Relaxed structures from a DFT study of Hf in place of Ga at the 180° domain wall on (21-30) in wurtzite GaN

They can include metastable forms and reference structures, such as a clean host or a free molecule. Learned potentials proposed many of the starting structures, and made any amorphous part.

The defect with the wall at one place (Ga107HfN108, charge +1), relaxed in r2SCAN+rVV10:
216
Lattice="10.3488 0 0 0 8.4054 0 -0.0001 2.9988 28.1843" pbc="T T T"
N 2.774 0.242 0.395
N 7.948 0.243 0.399
Ga 4.75 0.259 0.41
Ga 9.922 0.259 0.416
N 0.187 2.029 0.748
N 5.36 2.03 0.746
Ga 2.163 2.01 0.754
Ga 7.335 2.012 0.755
N 2.769 5.656 1.444
N 7.943 5.657 1.446
Ga 4.749 5.661 1.461
Ga 9.922 5.661 1.464
N 0.203 7.449 1.767
Ga 2.141 7.441 1.757
N 5.376 7.45 1.764
Ga 7.314 7.441 1.758
N 2.785 2.649 2.458
Ga 4.727 2.648 2.457
Ga 9.901 2.649 2.458
N 7.96 2.65 2.459
N 0.199 4.44 2.806
Ga 2.142 4.445 2.799
N 5.373 4.44 2.805
Ga 7.315 4.446 2.799
N 2.781 8.051 3.491
Ga 4.727 8.054 3.501
N 7.955 8.051 3.492
Ga 9.902 8.054 3.503
N 0.194 1.446 3.842
Ga 2.142 1.442 3.844
N 5.369 1.447 3.842
Ga 7.316 1.443 3.844
N 2.782 5.045 4.532
Ga 4.728 5.046 4.538
N 7.956 5.046 4.533
Ga 9.903 5.046 4.539
N 0.195 6.846 4.876
Ga 2.144 6.847 4.875
N 5.369 6.846 4.876
Ga 7.318 6.847 4.875
N 2.782 2.045 5.574
Ga 4.731 2.045 5.575
N 7.956 2.046 5.575
Ga 9.906 2.045 5.575
N 0.195 3.846 5.918
Ga 2.141 3.846 5.911
N 5.369 3.846 5.918
Ga 7.315 3.846 5.912
N 2.782 7.445 6.609
Ga 4.729 7.449 6.606
N 7.956 7.445 6.609
Ga 9.904 7.449 6.605
Ga 2.14 0.837 6.949
Ga 7.314 0.837 6.949
N 0.194 0.84 6.959
N 5.368 0.841 6.96
Ga 9.903 4.446 7.65
N 2.786 4.451 7.645
N 7.961 4.452 7.646
Ga 4.728 4.446 7.651
N 0.199 6.242 7.989
Ga 2.14 6.243 7.993
N 5.372 6.242 7.992
Ga 7.313 6.244 7.992
N 2.79 1.441 8.687
N 7.964 1.442 8.687
Ga 4.728 1.45 8.694
Ga 9.902 1.45 8.692
N 0.183 3.235 9.002
Ga 2.162 3.23 8.988
N 5.356 3.236 9.006
Ga 7.335 3.231 8.988
N 2.774 6.862 9.704
Ga 4.75 6.881 9.695
N 7.947 6.864 9.701
Ga 9.922 6.882 9.69
Ga 2.163 8.632 10.04
Ga 7.335 8.633 10.04
N 0.188 8.649 10.053
N 5.361 8.65 10.056
N 2.227 3.842 10.838
N 7.401 3.843 10.838
Ga 0.252 3.859 10.832
Ga 5.426 3.86 10.838
Ga 2.841 5.611 11.18
N 4.816 5.63 11.188
Ga 8.013 5.612 11.177
N 9.989 5.629 11.177
Ga 0.253 9.261 11.886
N 2.232 9.256 11.889
Ga 5.428 9.262 11.891
N 7.407 9.257 11.888
Ga 2.864 2.636 12.184
N 4.802 2.646 12.209
Ga 8.037 2.636 12.183
N 9.975 2.645 12.201
Ga 0.281 6.251 12.864
N 2.221 6.251 12.9
Ga 5.453 6.251 12.883
N 7.394 6.251 12.896
Ga 2.867 8.046 13.229
Ga 8.037 8.046 13.227
N 9.981 8.037 13.243
N 4.808 8.042 13.251
Ga 0.282 3.248 13.919
N 2.227 3.246 13.937
Ga 5.456 3.25 13.932
N 7.403 3.247 13.935
Ga 2.87 5.043 14.268
N 4.815 5.049 14.285
Ga 8.039 5.045 14.264
N 9.988 5.049 14.259
Ga 0.285 8.641 14.956
N 2.229 8.645 14.98
Ga 5.457 8.647 14.971
N 7.404 8.644 14.977
Ga 2.871 2.041 15.304
N 4.818 2.044 15.323
Ga 8.038 2.039 15.303
N 9.989 2.032 15.303
N 2.235 5.647 16.019
Ga 0.29 5.664 15.951
Ga 5.456 5.655 16.001
N 7.403 5.656 16.006
N 9.997 7.45 16.369
Ga 2.874 7.453 16.357
N 4.819 7.45 16.369
Ga 8.043 7.453 16.355
Ga 0.292 2.615 17.009
Ga 5.457 2.635 17.049
N 2.237 2.647 17.057
N 7.404 2.634 17.052
N 9.968 4.423 17.314
Ga 2.908 4.439 17.372
N 4.846 4.448 17.407
Ga 8 4.437 17.362
N 2.237 8.05 18.104
Ga 0.292 8.097 18.076
Ga 5.459 8.055 18.091
N 7.408 8.058 18.094
Ga 2.877 9.856 18.447
Ga 8.043 9.858 18.445
N 9.999 9.881 18.447
N 4.821 9.852 18.45
Hf 0.243 5.048 19.143
N 2.284 5.046 19.143
Ga 5.474 5.045 19.143
N 7.458 5.046 19.143
Ga 2.909 6.88 19.499
N 4.847 6.85 19.493
Ga 8.001 6.889 19.502
N 9.97 6.947 19.512
Ga 0.292 10.403 20.209
N 2.237 10.448 20.187
Ga 5.458 10.436 20.188
N 7.407 10.434 20.185
N 4.846 3.845 20.533
Ga 2.909 3.827 20.56
Ga 8.001 3.821 20.568
N 9.968 3.788 20.608
N 2.237 7.446 21.226
Ga 5.457 7.449 21.245
N 7.404 7.449 21.241
Ga 0.292 7.474 21.28
N 4.82 9.25 21.578
Ga 8.04 9.249 21.595
Ga 2.876 9.25 21.591
N 9.991 9.251 21.602
Ga 0.29 4.434 22.338
N 2.235 4.441 22.267
Ga 5.456 4.446 22.288
N 7.403 4.445 22.282
Ga 2.873 6.246 22.63
N 4.818 6.245 22.617
Ga 8.042 6.245 22.631
N 9.995 6.239 22.619
N 2.23 9.848 23.313
Ga 5.454 9.848 23.326
N 7.404 9.849 23.316
Ga 0.282 9.851 23.345
Ga 2.873 3.241 23.671
N 4.817 3.245 23.658
Ga 8.04 3.242 23.676
N 9.988 3.241 23.686
N 2.227 6.842 24.348
Ga 0.28 6.848 24.371
Ga 5.454 6.848 24.361
N 7.403 6.843 24.351
Ga 2.87 8.64 24.705
N 4.815 8.645 24.698
Ga 8.041 8.641 24.707
N 9.988 8.643 24.705
Ga 0.28 3.845 25.427
N 2.221 3.85 25.387
Ga 5.451 3.845 25.408
N 7.393 3.85 25.392
N 4.808 5.641 25.733
N 9.982 5.641 25.738
Ga 2.868 5.642 25.751
Ga 8.04 5.642 25.753
N 2.215 9.244 26.427
N 7.389 9.245 26.429
Ga 5.451 9.254 26.45
Ga 0.277 9.253 26.456
Ga 2.843 11.033 26.746
N 4.821 11.039 26.747
Ga 8.014 11.034 26.75
N 9.995 11.036 26.757
N 2.228 6.26 27.446
N 7.402 6.261 27.448
Ga 0.252 6.28 27.457
Ga 5.427 6.279 27.453
Ga 2.84 8.03 27.797
N 4.814 8.048 27.796
Ga 8.013 8.031 27.799
N 9.988 8.047 27.8

The defect with the wall at one place (Ga107HfN108, charge +1), relaxed in r2SCAN+rVV10:
216
Lattice="10.3488 0 0 0 8.4054 0 -0.0001 2.9988 28.1843" pbc="T T T"
N 2.788 0.243 0.388
N 7.962 0.242 0.388
Ga 4.762 0.259 0.388
Ga 9.936 0.258 0.382
N 0.199 2.028 0.727
Ga 2.175 2.012 0.727
N 5.373 2.03 0.738
Ga 7.347 2.01 0.729
N 2.781 5.656 1.438
Ga 4.76 5.661 1.441
N 7.956 5.655 1.438
Ga 9.935 5.661 1.436
Ga 2.151 7.441 1.732
Ga 7.324 7.44 1.733
N 0.213 7.45 1.752
N 5.386 7.451 1.759
Ga 4.735 2.65 2.432
N 2.794 2.651 2.446
N 7.967 2.651 2.449
Ga 9.907 2.651 2.414
N 0.207 4.437 2.793
Ga 2.151 4.445 2.776
N 5.38 4.441 2.801
Ga 7.322 4.446 2.778
N 2.785 8.052 3.485
Ga 4.732 8.055 3.481
N 7.961 8.051 3.486
Ga 9.906 8.053 3.469
N 0.2 1.449 3.809
Ga 2.15 1.445 3.813
N 5.373 1.448 3.834
Ga 7.318 1.443 3.817
N 2.784 5.043 4.527
Ga 4.731 5.047 4.521
N 7.959 5.044 4.529
Ga 9.904 5.041 4.506
N 0.199 6.836 4.853
Ga 2.151 6.844 4.853
N 5.37 6.848 4.873
Ga 7.317 6.845 4.854
Ga 9.898 2.063 5.501
N 7.953 2.046 5.568
N 2.785 2.055 5.556
Ga 4.732 2.054 5.55
N 0.191 3.849 5.919
N 5.37 3.849 5.918
Ga 2.146 3.852 5.904
Ga 7.314 3.852 5.906
N 2.784 7.439 6.602
Ga 4.731 7.439 6.598
Ga 9.896 7.42 6.558
N 7.951 7.451 6.606
N 0.221 0.823 6.864
Ga 2.188 0.836 6.912
Ga 7.279 0.838 6.921
N 5.342 0.847 6.956
N 2.78 4.457 7.643
Ga 4.729 4.454 7.64
Ga 9.896 4.496 7.626
N 7.951 4.449 7.654
N 0.189 6.28 7.996
Ga 2.145 6.257 7.994
N 5.367 6.251 7.999
Ga 7.311 6.255 7.996
N 2.731 1.445 8.692
Ga 4.714 1.445 8.692
N 7.902 1.445 8.692
Hf 9.943 1.447 8.692
N 5.341 3.249 9.042
Ga 7.279 3.279 9.048
N 0.218 3.346 9.061
Ga 2.187 3.287 9.051
N 2.781 6.834 9.734
Ga 4.729 6.836 9.737
N 7.95 6.848 9.736
Ga 9.896 6.802 9.758
Ga 2.187 8.626 10.117
N 5.341 8.649 10.083
Ga 7.279 8.631 10.11
N 0.22 8.592 10.156
N 2.783 3.848 10.789
Ga 4.731 3.848 10.795
N 7.951 3.845 10.775
Ga 9.896 3.873 10.83
Ga 2.148 5.648 11.143
N 5.367 5.649 11.127
Ga 7.311 5.649 11.14
N 0.197 5.65 11.151
N 2.785 9.249 11.831
N 7.953 9.246 11.816
Ga 4.732 9.25 11.838
Ga 9.898 9.238 11.887
N 0.192 2.639 12.168
Ga 2.146 2.644 12.18
N 5.37 2.644 12.166
Ga 7.315 2.645 12.179
N 2.784 6.248 12.864
Ga 4.734 6.247 12.875
N 7.958 6.247 12.862
Ga 9.906 6.251 12.894
N 0.2 8.045 13.235
Ga 2.148 8.046 13.224
N 5.371 8.049 13.207
Ga 7.314 8.045 13.22
N 2.784 3.242 13.899
Ga 4.733 3.247 13.91
N 7.961 3.241 13.897
Ga 9.907 3.247 13.92
N 5.372 5.044 14.247
N 0.199 5.042 14.254
Ga 2.147 5.04 14.255
Ga 7.318 5.04 14.254
N 2.794 8.654 14.94
N 7.966 8.654 14.936
Ga 4.736 8.649 14.957
Ga 9.908 8.649 14.976
N 0.206 2.04 15.287
Ga 2.148 2.041 15.302
N 5.379 2.04 15.282
Ga 7.32 2.041 15.3
N 2.798 5.644 15.978
N 7.972 5.643 15.976
Ga 4.737 5.654 15.999
Ga 9.911 5.652 16.005
N 0.193 7.436 16.306
Ga 2.173 7.433 16.298
N 5.367 7.438 16.297
Ga 7.345 7.432 16.295
N 2.785 2.66 16.997
Ga 4.761 2.678 17.002
N 7.96 2.659 16.995
Ga 9.935 2.679 17.006
N 0.199 4.447 17.349
Ga 2.175 4.43 17.348
N 5.373 4.447 17.345
Ga 7.348 4.429 17.346
N 2.24 8.046 18.132
N 7.414 8.045 18.129
Ga 0.266 8.062 18.15
Ga 5.438 8.063 18.144
Ga 2.853 9.815 18.489
N 4.828 9.833 18.48
Ga 8.025 9.814 18.488
N 10.001 9.833 18.482
Ga 0.266 5.059 19.197
N 2.245 5.055 19.179
Ga 5.439 5.059 19.195
N 7.419 5.054 19.178
Ga 2.874 6.839 19.492
N 4.812 6.848 19.497
Ga 8.047 6.839 19.49
N 9.985 6.848 19.5
Ga 0.287 10.452 20.192
N 2.228 10.454 20.193
Ga 5.462 10.452 20.191
N 7.403 10.453 20.192
Ga 2.873 3.844 20.533
N 4.815 3.838 20.539
Ga 8.047 3.844 20.532
N 9.989 3.838 20.54
N 2.233 7.449 21.226
N 7.407 7.449 21.225
Ga 0.287 7.452 21.236
Ga 5.461 7.453 21.235
Ga 2.872 9.246 21.578
Ga 8.046 9.246 21.578
N 9.994 9.25 21.576
N 4.82 9.25 21.575
Ga 0.286 4.444 22.273
N 2.232 4.444 22.266
Ga 5.46 4.444 22.272
N 7.407 4.444 22.266
Ga 2.87 6.245 22.609
N 4.819 6.245 22.61
Ga 8.044 6.245 22.608
N 9.993 6.244 22.61
Ga 0.282 9.848 23.309
N 2.232 9.849 23.309
Ga 5.457 9.848 23.309
N 7.406 9.849 23.309
Ga 2.873 3.244 23.646
Ga 8.047 3.244 23.645
N 4.82 3.244 23.652
N 9.994 3.244 23.652
Ga 0.285 6.848 24.339
N 2.232 6.844 24.343
Ga 5.459 6.848 24.34
N 7.407 6.843 24.343
Ga 2.874 8.641 24.683
N 4.82 8.644 24.694
Ga 8.048 8.641 24.683
N 9.995 8.644 24.693
Ga 0.285 3.844 25.384
N 2.228 3.85 25.38
Ga 5.46 3.844 25.386
N 7.402 3.85 25.38
Ga 2.875 5.642 25.726
N 4.816 5.64 25.726
Ga 8.049 5.641 25.727
N 9.99 5.64 25.723
N 2.224 9.246 26.421
N 7.399 9.245 26.421
Ga 0.286 9.254 26.426
Ga 5.46 9.254 26.428
Ga 2.853 11.034 26.723
N 4.832 11.039 26.74
Ga 8.026 11.034 26.722
N 10.005 11.038 26.737
Ga 0.266 6.28 27.424
N 2.242 6.262 27.436
Ga 5.439 6.279 27.43
N 7.415 6.26 27.438
Ga 2.853 8.032 27.774
N 4.828 8.048 27.791
Ga 8.025 8.03 27.774
N 10.001 8.047 27.787

The defect with the wall at one place (Ga107HfN108, charge +1), relaxed in r2SCAN+rVV10:
216
Lattice="10.3488 0 0 0 8.4054 0 -0.0001 2.9988 28.1843" pbc="T T T"
N 2.781 0.243 0.39
N 7.955 0.243 0.39
Ga 4.755 0.259 0.396
Ga 9.93 0.259 0.396
N 0.193 2.029 0.74
Ga 2.168 2.011 0.741
N 5.367 2.029 0.741
Ga 7.342 2.011 0.741
N 2.776 5.657 1.438
Ga 4.755 5.66 1.447
N 7.95 5.657 1.439
Ga 9.93 5.661 1.446
Ga 2.147 7.441 1.743
Ga 7.321 7.441 1.743
N 0.208 7.45 1.757
N 5.383 7.45 1.758
Ga 4.733 2.648 2.443
Ga 9.907 2.648 2.442
N 2.792 2.65 2.453
N 7.966 2.65 2.453
N 0.205 4.44 2.796
Ga 2.148 4.446 2.784
N 5.379 4.44 2.799
Ga 7.321 4.446 2.784
N 2.787 8.05 3.486
Ga 4.733 8.054 3.487
N 7.961 8.051 3.486
Ga 9.907 8.054 3.486
N 0.2 1.445 3.833
Ga 2.148 1.442 3.829
N 5.374 1.446 3.836
Ga 7.322 1.442 3.83
N 2.788 5.046 4.525
Ga 4.734 5.046 4.524
N 7.962 5.046 4.526
Ga 9.908 5.046 4.519
N 0.2 6.846 4.869
Ga 2.15 6.846 4.861
N 5.375 6.846 4.872
Ga 7.324 6.847 4.862
N 2.788 2.045 5.569
Ga 4.737 2.044 5.563
N 7.962 2.045 5.569
Ga 9.911 2.043 5.558
N 0.201 3.845 5.903
Ga 2.147 3.845 5.896
N 5.374 3.846 5.912
Ga 7.32 3.846 5.896
N 2.786 7.444 6.604
Ga 4.735 7.449 6.595
N 7.961 7.445 6.605
Ga 9.909 7.449 6.59
Ga 2.145 0.836 6.935
Ga 7.32 0.837 6.937
N 0.199 0.84 6.951
N 5.374 0.841 6.955
Ga 4.735 4.447 7.637
Ga 9.906 4.447 7.622
N 2.793 4.452 7.637
N 7.965 4.452 7.637
N 0.203 6.238 7.982
Ga 2.145 6.242 7.981
N 5.377 6.242 7.989
Ga 7.317 6.243 7.981
N 2.797 1.44 8.681
Ga 4.735 1.449 8.683
N 7.968 1.443 8.686
Ga 9.905 1.449 8.675
N 0.194 3.236 8.976
Ga 2.175 3.229 8.97
N 5.357 3.237 9.001
Ga 7.336 3.233 8.973
N 2.776 6.856 9.701
Ga 4.753 6.878 9.688
N 7.951 6.861 9.7
Ga 9.921 6.876 9.675
N 0.199 8.638 10.031
Ga 2.176 8.628 10.026
Ga 7.335 8.63 10.031
N 5.361 8.648 10.054
N 2.228 3.843 10.835
Ga 0.254 3.881 10.776
Ga 5.428 3.868 10.827
N 7.401 3.856 10.826
Ga 2.845 5.615 11.182
N 4.817 5.633 11.191
Ga 8.012 5.622 11.182
N 9.994 5.637 11.193
Ga 0.256 9.232 11.85
N 7.406 9.247 11.885
N 2.235 9.258 11.884
Ga 5.429 9.251 11.89
N 9.949 2.624 12.109
Ga 2.9 2.629 12.158
N 4.828 2.649 12.209
Ga 7.994 2.63 12.153
Ga 0.288 6.299 12.873
N 2.225 6.252 12.906
Ga 5.453 6.256 12.888
N 7.395 6.262 12.898
Ga 2.869 8.055 13.242
Ga 8.035 8.057 13.245
N 4.807 8.046 13.256
N 9.985 8.073 13.255
N 2.277 3.247 13.941
Ga 5.47 3.249 13.946
N 7.452 3.246 13.941
Hf 0.238 3.251 13.94
Ga 2.903 5.076 14.3
N 4.84 5.052 14.293
Ga 7.996 5.086 14.303
N 9.964 5.147 14.313
Ga 0.289 8.603 15.014
N 2.232 8.646 14.987
Ga 5.455 8.636 14.993
N 7.402 8.633 14.988
N 4.841 2.045 15.332
Ga 2.901 2.027 15.358
Ga 7.995 2.021 15.366
N 9.965 1.989 15.405
N 2.233 5.645 16.026
Ga 5.453 5.648 16.045
N 7.4 5.649 16.041
Ga 0.289 5.673 16.08
N 4.816 7.448 16.378
Ga 8.036 7.449 16.395
N 9.987 7.45 16.403
Ga 2.873 7.45 16.391
Ga 0.288 2.634 17.137
N 2.233 2.641 17.067
Ga 5.453 2.646 17.088
N 7.401 2.644 17.082
Ga 2.87 4.445 17.429
N 4.815 4.445 17.417
Ga 8.039 4.444 17.431
N 9.993 4.439 17.419
N 2.228 8.047 18.112
Ga 5.453 8.048 18.123
N 7.402 8.049 18.115
Ga 0.282 8.051 18.142
Ga 2.87 9.845 18.475
N 4.815 9.848 18.458
Ga 8.037 9.846 18.479
N 9.986 9.844 18.485
N 2.226 5.045 19.148
Ga 0.279 5.046 19.171
Ga 5.453 5.046 19.161
N 7.403 5.045 19.15
Ga 2.867 6.845 19.508
N 4.814 6.846 19.496
Ga 8.038 6.846 19.51
N 9.987 6.844 19.502
Ga 0.279 10.449 20.222
N 2.227 10.449 20.192
Ga 5.451 10.449 20.203
N 7.399 10.449 20.196
Ga 2.866 3.845 20.545
N 4.813 3.845 20.534
Ga 8.038 3.844 20.547
N 9.987 3.844 20.539
Ga 0.277 7.446 21.245
N 2.225 7.447 21.229
Ga 5.451 7.447 21.239
N 7.399 7.447 21.23
Ga 2.865 9.246 21.587
N 4.812 9.247 21.576
Ga 8.037 9.246 21.589
N 9.986 9.244 21.585
Ga 0.277 4.445 22.281
N 2.225 4.445 22.267
Ga 5.45 4.444 22.276
N 7.399 4.445 22.268
Ga 2.864 6.245 22.622
N 4.812 6.244 22.613
Ga 8.038 6.245 22.623
N 9.986 6.244 22.617
Ga 0.275 9.847 23.324
N 2.225 9.848 23.31
Ga 5.449 9.848 23.319
N 7.398 9.848 23.312
Ga 2.866 3.243 23.654
N 4.812 3.244 23.652
Ga 8.04 3.243 23.655
N 9.986 3.244 23.654
N 2.225 6.843 24.346
N 7.399 6.843 24.347
Ga 0.277 6.847 24.353
Ga 5.451 6.847 24.35
Ga 2.866 8.641 24.694
N 4.812 8.644 24.695
Ga 8.04 8.641 24.695
N 9.986 8.643 24.698
Ga 0.277 3.844 25.395
N 2.22 3.85 25.38
Ga 5.452 3.844 25.393
N 7.394 3.85 25.381
Ga 2.867 5.641 25.738
N 4.808 5.64 25.728
Ga 8.041 5.641 25.738
N 9.982 5.639 25.73
N 2.217 9.245 26.423
N 7.391 9.245 26.424
Ga 0.278 9.254 26.439
Ga 5.452 9.254 26.437
Ga 2.844 11.035 26.732
N 4.823 11.039 26.741
Ga 8.018 11.035 26.733
N 9.998 11.039 26.742
Ga 0.257 6.278 27.44
N 2.232 6.261 27.441
Ga 5.431 6.278 27.439
N 7.407 6.261 27.441
Ga 2.844 8.031 27.784
N 4.819 8.047 27.791
Ga 8.018 8.031 27.784
N 9.993 8.046 27.791

The defect with the wall at one place (Ga107HfN108, charge +1), relaxed in r2SCAN+rVV10:
216
Lattice="10.3488 0 0 0 8.4054 0 -0.0001 2.9988 28.1843" pbc="T T T"
N 2.78 0.243 0.39
N 7.955 0.243 0.39
Ga 4.755 0.259 0.396
Ga 9.929 0.259 0.396
N 0.193 2.029 0.739
Ga 2.168 2.011 0.74
N 5.367 2.029 0.74
Ga 7.342 2.012 0.74
N 2.776 5.656 1.44
Ga 4.755 5.66 1.448
N 7.95 5.656 1.439
Ga 9.93 5.66 1.447
Ga 2.147 7.441 1.743
Ga 7.321 7.441 1.743
N 0.208 7.449 1.757
N 5.383 7.45 1.758
Ga 4.732 2.648 2.442
Ga 9.907 2.648 2.441
N 2.792 2.65 2.452
N 7.966 2.65 2.451
N 0.206 4.44 2.797
Ga 2.148 4.446 2.786
N 5.38 4.44 2.8
Ga 7.322 4.446 2.785
N 2.787 8.05 3.487
Ga 4.734 8.054 3.488
N 7.962 8.05 3.486
Ga 9.908 8.053 3.486
N 0.201 1.445 3.831
Ga 2.148 1.442 3.828
N 5.375 1.446 3.834
Ga 7.322 1.442 3.828
N 2.788 5.046 4.528
Ga 4.734 5.047 4.525
N 7.962 5.046 4.526
Ga 9.909 5.047 4.52
N 0.201 6.846 4.871
Ga 2.151 6.847 4.863
N 5.375 6.847 4.873
Ga 7.324 6.848 4.862
N 2.788 2.045 5.565
Ga 4.737 2.044 5.559
N 7.962 2.046 5.565
Ga 9.91 2.043 5.554
N 0.202 3.842 5.904
Ga 2.15 3.844 5.902
N 5.374 3.844 5.912
Ga 7.322 3.845 5.899
N 2.787 7.447 6.608
Ga 4.737 7.448 6.6
N 7.962 7.448 6.606
Ga 9.912 7.447 6.596
N 0.2 0.843 6.947
Ga 2.147 0.843 6.935
Ga 7.321 0.843 6.935
N 5.375 0.844 6.952
N 2.786 4.442 7.646
Ga 4.733 4.449 7.632
N 7.962 4.445 7.64
Ga 9.909 4.447 7.616
N 0.199 6.24 7.989
Ga 2.146 6.239 7.975
N 5.373 6.245 7.994
Ga 7.319 6.242 7.972
N 2.792 1.45 8.678
Ga 4.734 1.444 8.677
Ga 9.908 1.442 8.669
N 7.966 1.452 8.68
N 0.205 3.24 9.009
Ga 2.149 3.241 9.023
N 5.375 3.241 9.025
Ga 7.311 3.243 9.008
N 2.793 6.838 9.724
N 7.969 6.847 9.719
Ga 9.907 6.848 9.712
Ga 4.732 6.854 9.722
N 0.196 8.627 10.022
Ga 2.178 8.63 10.013
N 5.358 8.64 10.042
Ga 7.337 8.634 10.014
N 2.785 3.855 10.745
Ga 4.765 3.885 10.726
N 7.935 3.874 10.729
Ga 9.898 3.898 10.671
N 0.189 5.646 11.098
Ga 2.172 5.627 11.078
Ga 7.332 5.647 11.073
N 5.361 5.655 11.096
Ga 0.258 9.231 11.837
N 2.233 9.245 11.875
N 7.406 9.242 11.871
Ga 5.431 9.253 11.875
N 9.975 2.604 12.137
Ga 2.889 2.595 12.204
N 4.854 2.634 12.227
Ga 7.966 2.615 12.184
Ga 0.261 6.31 12.917
N 2.235 6.254 12.931
Ga 5.43 6.267 12.931
N 7.41 6.269 12.921
Ga 2.869 8.044 13.236
Ga 8.037 8.053 13.237
N 4.804 8.054 13.252
N 9.981 8.083 13.253
N 2.279 3.246 13.945
Ga 5.472 3.248 13.941
Hf 0.241 3.252 13.94
N 7.448 3.251 13.945
N 4.834 5.044 14.297
Ga 2.902 5.077 14.294
Ga 7.995 5.09 14.298
N 9.956 5.145 14.317
Ga 0.29 8.608 15.014
N 2.233 8.648 14.984
Ga 5.456 8.641 14.991
N 7.402 8.637 14.984
N 4.841 2.047 15.335
Ga 2.905 2.023 15.365
Ga 7.998 2.02 15.369
N 9.965 1.99 15.407
N 2.233 5.642 16.026
Ga 5.454 5.648 16.049
N 7.399 5.648 16.041
Ga 0.29 5.673 16.084
Ga 2.871 7.449 16.387
N 4.816 7.449 16.375
Ga 8.034 7.449 16.39
N 9.987 7.45 16.4
Ga 0.287 2.634 17.138
N 2.232 2.641 17.069
Ga 5.454 2.646 17.089
N 7.401 2.645 17.082
Ga 2.87 4.445 17.43
N 4.814 4.445 17.418
Ga 8.039 4.446 17.431
N 9.992 4.439 17.419
N 2.228 8.047 18.109
Ga 5.453 8.048 18.121
N 7.402 8.049 18.112
Ga 0.281 8.051 18.141
Ga 2.87 9.844 18.476
N 4.815 9.848 18.459
Ga 8.036 9.846 18.479
N 9.986 9.844 18.485
N 2.226 5.044 19.148
Ga 0.279 5.046 19.172
Ga 5.453 5.046 19.163
N 7.402 5.045 19.151
Ga 2.866 6.845 19.507
N 4.814 6.846 19.495
Ga 8.038 6.846 19.509
N 9.987 6.844 19.501
Ga 0.279 10.448 20.222
N 2.226 10.449 20.192
Ga 5.451 10.449 20.204
N 7.399 10.449 20.196
Ga 2.865 3.844 20.546
N 4.813 3.844 20.534
Ga 8.037 3.844 20.547
N 9.986 3.844 20.539
Ga 0.276 7.446 21.244
N 2.225 7.447 21.228
Ga 5.45 7.447 21.238
N 7.399 7.447 21.23
Ga 2.864 9.246 21.587
N 4.812 9.246 21.577
Ga 8.037 9.246 21.589
N 9.985 9.244 21.585
Ga 0.276 4.445 22.281
N 2.224 4.445 22.267
Ga 5.45 4.444 22.276
N 7.398 4.445 22.268
Ga 2.864 6.245 22.621
N 4.811 6.244 22.613
Ga 8.037 6.245 22.622
N 9.985 6.244 22.617
Ga 0.274 9.847 23.324
N 2.224 9.848 23.311
Ga 5.448 9.848 23.319
N 7.398 9.848 23.312
Ga 2.865 3.243 23.655
N 4.811 3.244 23.652
Ga 8.039 3.243 23.656
N 9.986 3.244 23.654
N 2.224 6.843 24.346
Ga 5.451 6.847 24.35
N 7.398 6.843 24.346
Ga 0.276 6.847 24.352
Ga 2.866 8.641 24.694
N 4.812 8.644 24.695
Ga 8.04 8.641 24.695
N 9.986 8.643 24.698
Ga 0.277 3.844 25.395
N 2.219 3.849 25.381
Ga 5.451 3.844 25.393
N 7.393 3.849 25.381
Ga 2.866 5.641 25.737
N 4.807 5.64 25.728
Ga 8.04 5.641 25.738
N 9.982 5.639 25.729
N 2.216 9.245 26.424
N 7.39 9.245 26.424
Ga 0.278 9.254 26.439
Ga 5.452 9.254 26.437
Ga 2.844 11.035 26.733
N 4.823 11.039 26.741
Ga 8.018 11.035 26.733
N 9.997 11.039 26.742
Ga 0.256 6.278 27.439
N 2.232 6.261 27.44
Ga 5.43 6.278 27.439
N 7.406 6.261 27.44
Ga 2.844 8.031 27.784
N 4.819 8.047 27.791
Ga 8.018 8.031 27.784
N 9.992 8.046 27.791
